Relaxed structures from a DFT study of interstitial N at the 1/2⟨111⟩ edge dislocation in Mo (Im-3m)

They can include metastable forms and reference structures, such as a clean host or a free molecule. Learned potentials proposed many of the starting structures, and made any amorphous part.

The defect in the dipole's cell (Mo609N), relaxed in PBEsol with the first 426 atoms held:
610
Lattice="39.4671 0 0 0.48 30.9928 -2.5555 0 0 7.6665" pbc="T T T"
Mo 0.737 15.525 -1.279
Mo 19.166 15.548 -1.276
Mo 3.352 15.666 -1.283
Mo 16.553 15.688 -1.271
Mo 5.978 15.79 -1.285
Mo 13.926 15.808 -1.269
Mo 8.623 15.868 -1.281
Mo 11.278 15.875 -1.274
Mo 0.596 20.058 -1.292
Mo 3.249 20.169 -1.292
Mo 16.651 20.191 -1.264
Mo 5.921 20.255 -1.288
Mo 8.605 20.305 -1.281
Mo 11.294 20.31 -1.274
Mo 13.979 20.27 -1.267
Mo 3.116 24.606 -1.279
Mo 16.776 24.633 -1.279
Mo 5.853 24.684 -1.278
Mo 8.585 24.732 -1.278
Mo 11.314 24.739 -1.277
Mo 14.043 24.704 -1.277
Mo 39.632 28.833 -1.274
Mo 19.711 28.874 -1.284
Mo 2.982 28.958 -1.275
Mo 16.897 29.002 -1.282
Mo 5.782 29.067 -1.276
Mo 8.563 29.141 -1.276
Mo 14.105 29.103 -1.283
Mo 11.332 29.156 -1.281
Mo 7.921 9.15 -0.061
Mo 0.536 0.027 -0.001
Mo 17.433 0.123 -0.001
Mo 3.369 0.162 -0.002
Mo 6.193 0.287 -0.003
Mo 14.602 0.259 -0.001
Mo 8.998 0.365 -0.001
Mo 11.792 0.355 -0.001
Mo 26 4.092 0.002
Mo 28.751 4.053 -0.001
Mo 31.499 4.063 -0.003
Mo 34.255 4.121 -0.004
Mo 23.237 4.174 0.003
Mo 37.024 4.211 -0.005
Mo 0.342 4.321 -0.009
Mo 20.457 4.281 0.006
Mo 3.151 4.448 -0.015
Mo 17.654 4.41 0.012
Mo 6.005 4.602 -0.018
Mo 14.806 4.567 0.015
Mo 11.882 4.737 0
Mo 8.942 4.756 -0.001
Mo 26.061 8.509 -0.007
Mo 28.769 8.474 -0.003
Mo 31.477 8.481 0.001
Mo 34.185 8.527 0.005
Mo 23.36 8.578 -0.009
Mo 36.887 8.604 0.007
Mo 20.668 8.673 -0.008
Mo 39.581 8.703 0.005
Mo 2.783 8.817 0
Mo 17.996 8.785 -0.003
Mo 15.368 8.926 0.015
Mo 5.402 8.957 -0.021
Mo 10.372 9.237 0.008
Mo 31.459 12.915 0.003
Mo 26.12 12.958 -0.013
Mo 34.122 12.977 0.009
Mo 23.472 13.054 -0.015
Mo 36.768 13.08 0.011
Mo 20.845 13.179 -0.012
Mo 39.395 13.207 0.009
Mo 2.541 13.349 0.006
Mo 18.233 13.32 -0.008
Mo 5.145 13.5 0.004
Mo 15.631 13.474 -0.004
Mo 7.76 13.626 0.002
Mo 13.021 13.609 -0.001
Mo 10.391 13.67 0
Mo 39.271 17.75 -0.011
Mo 2.426 17.883 -0.013
Mo 18.353 17.864 0.012
Mo 5.066 17.995 -0.012
Mo 15.719 17.981 0.014
Mo 7.724 18.072 -0.007
Mo 10.396 18.096 0.002
Mo 13.065 18.064 0.01
Mo 2.286 22.367 -0.008
Mo 15.813 22.448 0.007
Mo 18.508 22.36 0.006
Mo 4.986 22.452 -0.007
Mo 7.693 22.509 -0.004
Mo 10.401 22.529 0.001
Mo 13.109 22.507 0.004
Mo 2.124 26.756 0.004
Mo 18.688 26.756 -0.007
Mo 4.898 26.854 0.002
Mo 7.657 26.924 0.001
Mo 10.407 26.95 0
Mo 13.156 26.926 -0.003
Mo 15.914 26.857 -0.004
Mo 38.594 30.931 -0.001
Mo 12.836 9.119 0.058
Mo 4.847 6.682 1.25
Mo 7.726 6.818 1.226
Mo 22.242 2.038 1.281
Mo 36.157 2.006 1.274
Mo 38.969 2.127 1.272
Mo 19.421 2.17 1.283
Mo 2.33 2.26 1.269
Mo 16.58 2.319 1.285
Mo 5.179 2.408 1.269
Mo 8.033 2.543 1.271
Mo 13.721 2.477 1.281
Mo 10.875 2.571 1.279
Mo 25.12 6.316 1.276
Mo 27.85 6.268 1.276
Mo 30.578 6.262 1.276
Mo 33.309 6.298 1.277
Mo 22.385 6.396 1.278
Mo 36.044 6.367 1.277
Mo 19.643 6.496 1.283
Mo 38.785 6.46 1.275
Mo 2.066 6.567 1.267
Mo 16.886 6.612 1.296
Mo 14.068 6.742 1.31
Mo 11.056 6.852 1.3
Mo 27.882 10.699 1.27
Mo 30.571 10.69 1.277
Mo 33.258 10.725 1.284
Mo 22.534 10.842 1.262
Mo 25.2 10.752 1.264
Mo 35.934 10.801 1.29
Mo 38.594 10.906 1.29
Mo 1.764 11.03 1.288
Mo 19.887 10.957 1.265
Mo 17.268 11.093 1.27
Mo 4.369 11.178 1.281
Mo 14.681 11.264 1.281
Mo 6.945 11.353 1.271
Mo 12.107 11.42 1.286
Mo 9.524 11.462 1.274
Mo 38.463 15.43 1.279
Mo 20.036 15.499 1.276
Mo 1.608 15.573 1.275
Mo 17.425 15.642 1.284
Mo 4.225 15.71 1.271
Mo 6.857 15.822 1.271
Mo 14.804 15.772 1.287
Mo 9.509 15.879 1.276
Mo 12.163 15.86 1.284
Mo 1.477 20.097 1.264
Mo 4.138 20.201 1.263
Mo 14.872 20.248 1.29
Mo 17.538 20.157 1.291
Mo 6.814 20.276 1.27
Mo 9.502 20.311 1.276
Mo 12.19 20.302 1.284
Mo 1.288 24.542 1.279
Mo 4.029 24.635 1.277
Mo 17.689 24.604 1.276
Mo 6.765 24.704 1.276
Mo 9.495 24.739 1.278
Mo 12.223 24.732 1.278
Mo 14.953 24.684 1.278
Mo 1.106 28.876 1.282
Mo 3.917 28.997 1.28
Mo 17.833 28.961 1.272
Mo 6.712 29.097 1.28
Mo 12.255 29.145 1.275
Mo 15.033 29.074 1.272
Mo 9.486 29.154 1.278
Mo 37.95 4.246 2.55
Mo 1.275 4.361 2.545
Mo 4.096 4.495 2.539
Mo 6.971 4.659 2.537
Mo 26.964 8.493 2.55
Mo 21.564 8.639 2.547
Mo 24.26 8.552 2.547
Mo 6.254 9.014 2.521
Mo 8.748 9.203 2.507
Mo 27.007 12.936 2.544
Mo 24.353 13.019 2.54
Mo 21.718 13.135 2.542
Mo 19.102 13.271 2.546
Mo 0.676 17.796 2.544
Mo 3.303 17.923 2.542
Mo 5.95 18.025 2.544
Mo 3.185 22.398 2.547
Mo 5.887 22.475 2.549
Mo 1.48 0.072 2.554
Mo 18.378 0.075 2.554
Mo 4.312 0.206 2.554
Mo 15.544 0.216 2.554
Mo 7.13 0.321 2.553
Mo 12.727 0.331 2.556
Mo 9.93 0.373 2.554
Mo 24.16 4.143 2.558
Mo 26.917 4.074 2.557
Mo 29.666 4.051 2.554
Mo 32.417 4.078 2.552
Mo 35.176 4.148 2.552
Mo 21.386 4.243 2.561
Mo 18.592 4.365 2.566
Mo 15.761 4.51 2.57
Mo 12.871 4.684 2.567
Mo 9.923 4.78 2.555
Mo 29.671 8.472 2.554
Mo 32.38 8.492 2.558
Mo 35.087 8.55 2.561
Mo 37.787 8.635 2.562
Mo 1.008 8.739 2.56
Mo 18.882 8.746 2.551
Mo 3.665 8.86 2.552
Mo 16.235 8.876 2.562
Mo 13.665 9.045 2.599
Mo 11.18 9.222 2.593
Mo 32.348 12.93 2.561
Mo 35.006 13.008 2.566
Mo 37.646 13.12 2.566
Mo 0.801 13.253 2.564
Mo 3.409 13.399 2.561
Mo 16.498 13.422 2.551
Mo 6.015 13.547 2.559
Mo 13.892 13.569 2.553
Mo 8.635 13.652 2.557
Mo 11.269 13.661 2.556
Mo 19.227 17.82 2.566
Mo 16.6 17.945 2.569
Mo 13.952 18.041 2.567
Mo 8.614 18.086 2.55
Mo 11.287 18.092 2.56
Mo 16.712 22.421 2.562
Mo 8.596 22.52 2.553
Mo 11.304 22.526 2.557
Mo 14.012 22.491 2.56
Mo 3.05 26.791 2.558
Mo 16.837 26.826 2.55
Mo 5.819 26.882 2.557
Mo 8.574 26.938 2.556
Mo 11.323 26.948 2.554
Mo 14.074 26.907 2.552
Mo 39.539 30.976 2.555
Mo 23.177 1.997 3.836
Mo 37.092 2.045 3.829
Mo 20.364 2.124 3.837
Mo 0.443 2.17 3.827
Mo 3.277 2.308 3.824
Mo 17.53 2.267 3.84
Mo 14.674 2.425 3.839
Mo 6.132 2.458 3.825
Mo 8.98 2.568 3.826
Mo 11.822 2.555 3.837
Mo 26.031 6.296 3.831
Mo 28.759 6.262 3.831
Mo 31.488 6.269 3.831
Mo 34.22 6.318 3.832
Mo 23.297 6.366 3.832
Mo 36.957 6.397 3.832
Mo 0.233 6.494 3.828
Mo 20.558 6.461 3.835
Mo 2.987 6.605 3.816
Mo 17.809 6.572 3.845
Mo 5.788 6.724 3.801
Mo 8.73 6.847 3.791
Mo 26.093 10.73 3.821
Mo 28.778 10.691 3.827
Mo 31.467 10.697 3.834
Mo 34.152 10.747 3.842
Mo 23.421 10.809 3.817
Mo 36.823 10.834 3.845
Mo 20.767 10.916 3.819
Mo 39.476 10.945 3.845
Mo 18.138 11.045 3.824
Mo 2.636 11.076 3.842
Mo 5.231 11.236 3.833
Mo 15.54 11.203 3.832
Mo 7.805 11.399 3.826
Mo 12.967 11.376 3.841
Mo 10.387 11.468 3.835
Mo 36.719 15.337 3.837
Mo 20.905 15.451 3.829
Mo 39.334 15.478 3.833
Mo 2.48 15.62 3.828
Mo 18.296 15.595 3.837
Mo 15.679 15.732 3.841
Mo 5.101 15.752 3.825
Mo 7.739 15.848 3.828
Mo 13.045 15.837 3.841
Mo 10.394 15.881 3.835
Mo 2.362 20.134 3.819
Mo 18.423 20.121 3.846
Mo 5.028 20.23 3.821
Mo 15.762 20.221 3.846
Mo 7.709 20.293 3.827
Mo 10.398 20.313 3.834
Mo 13.085 20.288 3.841
Mo 2.202 24.575 3.833
Mo 18.602 24.572 3.83
Mo 4.942 24.661 3.832
Mo 7.675 24.72 3.832
Mo 10.405 24.741 3.833
Mo 13.133 24.72 3.833
Mo 15.864 24.66 3.832
Mo 2.045 28.918 3.836
Mo 18.771 28.919 3.827
Mo 4.851 29.034 3.835
Mo 15.964 29.04 3.828
Mo 7.638 29.122 3.835
Mo 13.179 29.128 3.829
Mo 10.409 29.159 3.832
Mo 15.018 6.695 3.86
Mo 12.106 6.833 3.881
Mo 19.324 0.027 5.11
Mo 2.425 0.117 5.11
Mo 5.254 0.248 5.109
Mo 16.488 0.17 5.109
Mo 8.065 0.348 5.109
Mo 13.663 0.298 5.111
Mo 10.86 0.369 5.109
Mo 25.081 4.116 5.113
Mo 27.834 4.061 5.111
Mo 30.582 4.054 5.108
Mo 33.335 4.097 5.107
Mo 22.313 4.207 5.115
Mo 36.099 4.179 5.106
Mo 19.526 4.322 5.119
Mo 38.878 4.283 5.103
Mo 2.211 4.403 5.099
Mo 5.047 4.546 5.093
Mo 16.71 4.458 5.126
Mo 13.843 4.626 5.127
Mo 7.948 4.712 5.099
Mo 10.895 4.772 5.108
Mo 25.16 8.528 5.103
Mo 27.866 8.482 5.106
Mo 30.574 8.474 5.11
Mo 33.283 8.508 5.114
Mo 22.462 8.607 5.102
Mo 35.988 8.576 5.117
Mo 19.774 8.708 5.104
Mo 38.685 8.668 5.117
Mo 1.898 8.776 5.114
Mo 17.114 8.829 5.112
Mo 4.54 8.907 5.101
Mo 14.512 8.981 5.139
Mo 7.095 9.082 5.061
Mo 9.574 9.234 5.087
Mo 25.235 12.986 5.096
Mo 33.236 12.951 5.118
Mo 35.888 13.042 5.121
Mo 22.594 13.093 5.096
Mo 19.972 13.224 5.099
Mo 38.521 13.163 5.121
Mo 1.672 13.3 5.119
Mo 4.277 13.45 5.115
Mo 17.365 13.37 5.104
Mo 14.762 13.523 5.107
Mo 6.886 13.59 5.114
Mo 12.146 13.64 5.111
Mo 9.513 13.667 5.112
Mo 1.55 17.84 5.099
Mo 20.099 17.774 5.12
Mo 17.478 17.906 5.124
Mo 4.184 17.96 5.098
Mo 14.837 18.013 5.123
Mo 6.836 18.051 5.101
Mo 9.504 18.094 5.109
Mo 12.177 18.081 5.118
Mo 1.388 22.334 5.103
Mo 4.085 22.426 5.103
Mo 17.611 22.392 5.118
Mo 6.79 22.494 5.105
Mo 9.499 22.527 5.11
Mo 12.207 22.519 5.113
Mo 14.913 22.471 5.117
Mo 1.196 26.72 5.116
Mo 3.974 26.824 5.113
Mo 17.761 26.792 5.105
Mo 6.739 26.905 5.112
Mo 9.491 26.947 5.111
Mo 12.239 26.94 5.108
Mo 14.993 26.884 5.107
Mo 37.65 30.886 5.111
Mo 20.75 30.972 5.11
Mo 12.011 9.179 5.168
Mo 6.746 6.771 6.35
Mo 35.223 1.969 6.385
Mo 21.304 2.08 6.392
Mo 38.03 2.085 6.383
Mo 1.385 2.214 6.382
Mo 18.477 2.218 6.394
Mo 4.227 2.357 6.38
Mo 15.628 2.372 6.396
Mo 7.084 2.505 6.384
Mo 12.77 2.521 6.391
Mo 9.927 2.575 6.386
Mo 24.209 6.34 6.387
Mo 26.94 6.28 6.386
Mo 29.668 6.26 6.387
Mo 32.398 6.281 6.387
Mo 35.132 6.341 6.387
Mo 21.472 6.427 6.389
Mo 37.871 6.428 6.387
Mo 1.149 6.53 6.381
Mo 18.727 6.533 6.397
Mo 3.913 6.644 6.367
Mo 15.956 6.653 6.412
Mo 13.098 6.794 6.433
Mo 9.837 6.851 6.375
Mo 26.987 10.712 6.378
Mo 29.674 10.688 6.385
Mo 32.363 10.709 6.392
Mo 24.31 10.779 6.374
Mo 35.044 10.772 6.399
Mo 21.649 10.878 6.373
Mo 37.71 10.868 6.401
Mo 0.888 10.987 6.401
Mo 19.011 11 6.377
Mo 3.505 11.125 6.396
Mo 16.403 11.146 6.383
Mo 6.089 11.297 6.385
Mo 13.826 11.325 6.396
Mo 8.665 11.438 6.381
Mo 11.248 11.452 6.396
Mo 21.775 15.403 6.383
Mo 37.592 15.383 6.391
Mo 29.696 19.535 -1.283
Mo 27.113 19.643 -1.291
Mo 32.275 19.597 -1.275
Mo 24.537 19.804 -1.271
Mo 34.851 19.758 -1.284
Mo 37.442 19.924 -1.29
Mo 21.934 19.952 -1.267
Mo 19.305 20.081 -1.265
Mo 27.8 24.151 -1.254
Mo 31.28 24.151 -1.262
Mo 25.002 24.312 -1.287
Mo 34.285 24.275 -1.262
Mo 22.251 24.428 -1.289
Mo 37.09 24.397 -1.27
Mo 19.511 24.537 -1.28
Mo 39.843 24.509 -1.278
Mo 28.256 28.433 -1.288
Mo 31.089 28.43 -1.281
Mo 33.94 28.543 -1.282
Mo 25.391 28.584 -1.283
Mo 22.536 28.738 -1.283
Mo 36.796 28.694 -1.274
Mo 28.785 12.909 -0.007
Mo 28.802 17.339 -0.003
Mo 31.44 17.343 -0.004
Mo 26.181 17.436 0.002
Mo 34.061 17.45 -0.005
Mo 23.576 17.579 0.005
Mo 36.666 17.599 -0.008
Mo 20.971 17.727 0.008
Mo 28.906 21.749 -0.011
Mo 26.411 21.963 -0.026
Mo 33.837 21.973 0.031
Mo 23.833 22.125 0.002
Mo 36.415 22.141 -0.003
Mo 21.187 22.251 0.007
Mo 39.068 22.264 -0.009
Mo 30.133 26.237 0.002
Mo 33.106 26.344 -0.007
Mo 27.17 26.353 0.007
Mo 24.289 26.503 -0.009
Mo 35.977 26.506 0.006
Mo 21.473 26.637 -0.01
Mo 38.801 26.642 0.006
Mo 30.142 30.626 -0.003
Mo 27.346 30.67 -0.002
Mo 32.942 30.679 -0.003
Mo 24.529 30.787 0
Mo 35.762 30.797 -0.002
Mo 21.693 30.928 -0.001
Mo 31.351 21.79 0.066
Mo 28.97 24.144 1.24
Mo 30.587 1.847 1.275
Mo 25.041 1.927 1.279
Mo 27.82 1.854 1.279
Mo 33.361 1.904 1.272
Mo 27.908 15.142 1.27
Mo 30.564 15.119 1.277
Mo 25.268 15.228 1.268
Mo 33.216 15.176 1.282
Mo 35.847 15.29 1.283
Mo 22.648 15.358 1.271
Mo 30.561 19.515 1.279
Mo 27.967 19.582 1.267
Mo 33.14 19.638 1.279
Mo 25.396 19.742 1.281
Mo 35.71 19.819 1.269
Mo 22.804 19.904 1.287
Mo 20.185 20.041 1.291
Mo 38.312 19.972 1.263
Mo 32.387 24.18 1.287
Mo 25.957 24.265 1.258
Mo 35.233 24.32 1.293
Mo 23.168 24.389 1.269
Mo 38.01 24.436 1.281
Mo 20.423 24.502 1.274
Mo 29.195 28.431 1.276
Mo 26.345 28.533 1.28
Mo 32.046 28.469 1.272
Mo 34.897 28.595 1.277
Mo 23.483 28.691 1.271
Mo 37.745 28.742 1.281
Mo 20.649 28.831 1.272
Mo 34.931 17.497 2.55
Mo 37.534 17.651 2.547
Mo 29.721 21.714 2.53
Mo 27.243 21.9 2.521
Mo 37.295 22.186 2.549
Mo 0.495 22.299 2.547
Mo 31.152 26.282 2.509
Mo 25.24 26.455 2.541
Mo 22.409 26.594 2.546
Mo 19.612 26.719 2.548
Mo 29.676 12.904 2.551
Mo 29.679 17.326 2.553
Mo 27.052 17.393 2.558
Mo 32.317 17.366 2.552
Mo 24.445 17.532 2.56
Mo 21.841 17.678 2.563
Mo 32.165 21.84 2.623
Mo 34.68 22.043 2.569
Mo 24.701 22.073 2.55
Mo 22.073 22.213 2.562
Mo 19.402 22.323 2.562
Mo 28.178 26.252 2.564
Mo 34.073 26.398 2.559
Mo 36.925 26.555 2.562
Mo 39.732 26.682 2.56
Mo 28.281 30.644 2.556
Mo 31.073 30.634 2.554
Mo 25.472 30.742 2.557
Mo 33.882 30.716 2.554
Mo 36.706 30.841 2.554
Mo 22.639 30.88 2.556
Mo 30.317 24.094 3.56
Mo 28.742 1.844 3.833
Mo 25.97 1.897 3.835
Mo 31.509 1.859 3.83
Mo 34.291 1.935 3.828
Mo 28.793 15.125 3.829
Mo 31.448 15.131 3.834
Mo 26.146 15.195 3.823
Mo 34.095 15.21 3.839
Mo 23.52 15.313 3.826
Mo 28.834 19.548 3.832
Mo 31.424 19.541 3.834
Mo 26.256 19.693 3.833
Mo 33.994 19.698 3.832
Mo 23.671 19.855 3.842
Mo 36.575 19.874 3.821
Mo 21.061 19.997 3.846
Mo 39.187 20.015 3.818
Mo 26.868 24.21 3.773
Mo 24.096 24.35 3.82
Mo 36.166 24.359 3.844
Mo 21.335 24.465 3.829
Mo 38.926 24.473 3.835
Mo 30.135 28.412 3.838
Mo 27.304 28.469 3.834
Mo 32.995 28.502 3.831
Mo 24.438 28.634 3.831
Mo 35.849 28.645 3.834
Mo 21.591 28.786 3.826
Mo 38.69 28.789 3.838
Mo 33.333 24.23 3.867
Mo 27.895 12.92 5.101
Mo 30.568 12.906 5.111
Mo 30.562 17.33 5.11
Mo 27.927 17.367 5.112
Mo 33.191 17.402 5.108
Mo 25.312 17.484 5.115
Mo 35.798 17.55 5.104
Mo 22.709 17.63 5.117
Mo 38.403 17.701 5.101
Mo 30.544 21.762 5.141
Mo 28.09 21.876 5.064
Mo 25.561 22.027 5.101
Mo 35.549 22.091 5.115
Mo 22.955 22.168 5.114
Mo 38.181 22.225 5.103
Mo 20.295 22.288 5.118
Mo 29.165 26.182 5.109
Mo 32.123 26.286 5.094
Mo 26.207 26.381 5.109
Mo 35.03 26.455 5.117
Mo 23.345 26.551 5.098
Mo 37.863 26.6 5.118
Mo 20.541 26.68 5.102
Mo 29.212 30.625 5.11
Mo 26.412 30.701 5.11
Mo 32.005 30.65 5.107
Mo 23.584 30.833 5.111
Mo 34.821 30.755 5.109
Mo 33.012 21.911 5.159
N 29.535 23.656 5.382
Mo 29.664 1.842 6.387
Mo 26.896 1.872 6.391
Mo 32.435 1.879 6.384
Mo 24.111 1.961 6.392
Mo 29.677 15.118 6.385
Mo 27.025 15.165 6.379
Mo 32.333 15.15 6.392
Mo 34.974 15.246 6.394
Mo 24.393 15.27 6.379
